Relaxed structures: Ba2ScAgO4

In Ba2ScAgO4, one Sc atom in 4 was replaced by Ca, Ti or Cd. All runs used one cell of 32 atoms, in which the atoms and the lattice relaxed.

Ba2ScAgO4 (P4/mmm), relaxed in r2SCAN (VASP):
{"group": "P4/mmm", "cell": {"a": 4.128, "c": 8.415}, "sites": [["Ag", "1a", 0, 0, 0], ["Ba", "2h", 0.5, 0.5, 0.2794], ["O", "2e", 0, 0.5, 0.5], ["O", "2g", 0, 0, 0.2392], ["Sc", "1b", 0, 0, 0.5]]}

Ca substituting for Sc in Ba2ScAgO4 (P4/mmm), 1 in 4, relaxed in r2SCAN (VASP):
{"group": "I4/mmm", "cell": {"a": 8.346, "c": 16.974}, "sites": [["Ag", "4d", 0, 0.5, 0.25], ["Ag", "4e", 0, 0, 0.2555], ["Ba", "16m", 0.249, 0.249, 0.1088], ["Ca", "2a", 0, 0, 0], ["O", "4e", 0, 0, 0.139], ["O", "4e", 0, 0, 0.3733], ["O", "8g", 0, 0.5, 0.1313], ["O", "8i", 0, 0.2606, 0], ["O", "8j", 0, 0.2495, 0.5], ["Sc", "2b", 0, 0, 0.5], ["Sc", "4c", 0, 0.5, 0]]}

Ca substituting for Sc in Ba2ScAgO4 (P4/mmm), 1 in 4, relaxed in PBEsol (Quantum ESPRESSO):
{"group": "I4/mmm", "cell": {"a": 8.284, "c": 16.829}, "sites": [["Ag", "4d", 0, 0.5, 0.25], ["Ag", "4e", 0, 0, 0.2554], ["Ba", "16m", 0.2492, 0.2492, 0.1092], ["Ca", "2a", 0, 0, 0], ["O", "4e", 0, 0, 0.1385], ["O", "4e", 0, 0, 0.3735], ["O", "8g", 0, 0.5, 0.131], ["O", "8i", 0, 0.2603, 0], ["O", "8j", 0, 0.2496, 0.5], ["Sc", "2b", 0, 0, 0.5], ["Sc", "4c", 0, 0.5, 0]]}

Ti substituting for Sc in Ba2ScAgO4 (P4/mmm), 1 in 4, relaxed in r2SCAN (VASP):
{"group": "I4/mmm", "cell": {"a": 8.188, "c": 16.755}, "sites": [["Ag", "4d", 0, 0.5, 0.25], ["Ag", "4e", 0, 0, 0.246], ["Ba", "16m", 0.249, 0.249, 0.3877], ["O", "4e", 0, 0, 0.1219], ["O", "4e", 0, 0, 0.3684], ["O", "8g", 0, 0.5, 0.1286], ["O", "8i", 0, 0.24, 0], ["O", "8j", 0, 0.2509, 0.5], ["Sc", "2b", 0, 0, 0.5], ["Sc", "4c", 0, 0.5, 0], ["Ti", "2a", 0, 0, 0]]}

Ti substituting for Sc in Ba2ScAgO4 (P4/mmm), 1 in 4, relaxed in PBEsol (Quantum ESPRESSO):
{"group": "I4/mmm", "cell": {"a": 8.137, "c": 16.6}, "sites": [["Ag", "4d", 0, 0.5, 0.25], ["Ag", "4e", 0, 0, 0.246], ["Ba", "16m", 0.249, 0.249, 0.3873], ["O", "4e", 0, 0, 0.122], ["O", "4e", 0, 0, 0.3684], ["O", "8g", 0, 0.5, 0.1285], ["O", "8i", 0, 0.2405, 0], ["O", "8j", 0, 0.2508, 0.5], ["Sc", "2b", 0, 0, 0.5], ["Sc", "4c", 0, 0.5, 0], ["Ti", "2a", 0, 0, 0]]}

Cd substituting for Sc in Ba2ScAgO4 (P4/mmm), 1 in 4, relaxed in r2SCAN (VASP):
{"group": "I4/mmm", "cell": {"a": 8.256, "c": 17.096}, "sites": [["Ag", "4d", 0, 0.5, 0.25], ["Ag", "4e", 0, 0, 0.2568], ["Ba", "16m", 0.249, 0.249, 0.1102], ["Cd", "2a", 0, 0, 0], ["O", "4e", 0, 0, 0.141], ["O", "4e", 0, 0, 0.3741], ["O", "8g", 0, 0.5, 0.1311], ["O", "8i", 0, 0.2559, 0], ["O", "8j", 0, 0.251, 0.5], ["Sc", "2b", 0, 0, 0.5], ["Sc", "4c", 0, 0.5, 0]]}

Cd substituting for Sc in Ba2ScAgO4 (P4/mmm), 1 in 4, relaxed in PBEsol (Quantum ESPRESSO):
{"group": "I4/mmm", "cell": {"a": 8.194, "c": 16.96}, "sites": [["Ag", "4d", 0, 0.5, 0.25], ["Ag", "4e", 0, 0, 0.257], ["Ba", "16m", 0.2492, 0.2492, 0.1106], ["Cd", "2a", 0, 0, 0], ["O", "4e", 0, 0, 0.141], ["O", "4e", 0, 0, 0.3746], ["O", "8g", 0, 0.5, 0.1309], ["O", "8i", 0, 0.2558, 0], ["O", "8j", 0, 0.2511, 0.5], ["Sc", "2b", 0, 0, 0.5], ["Sc", "4c", 0, 0.5, 0]]}
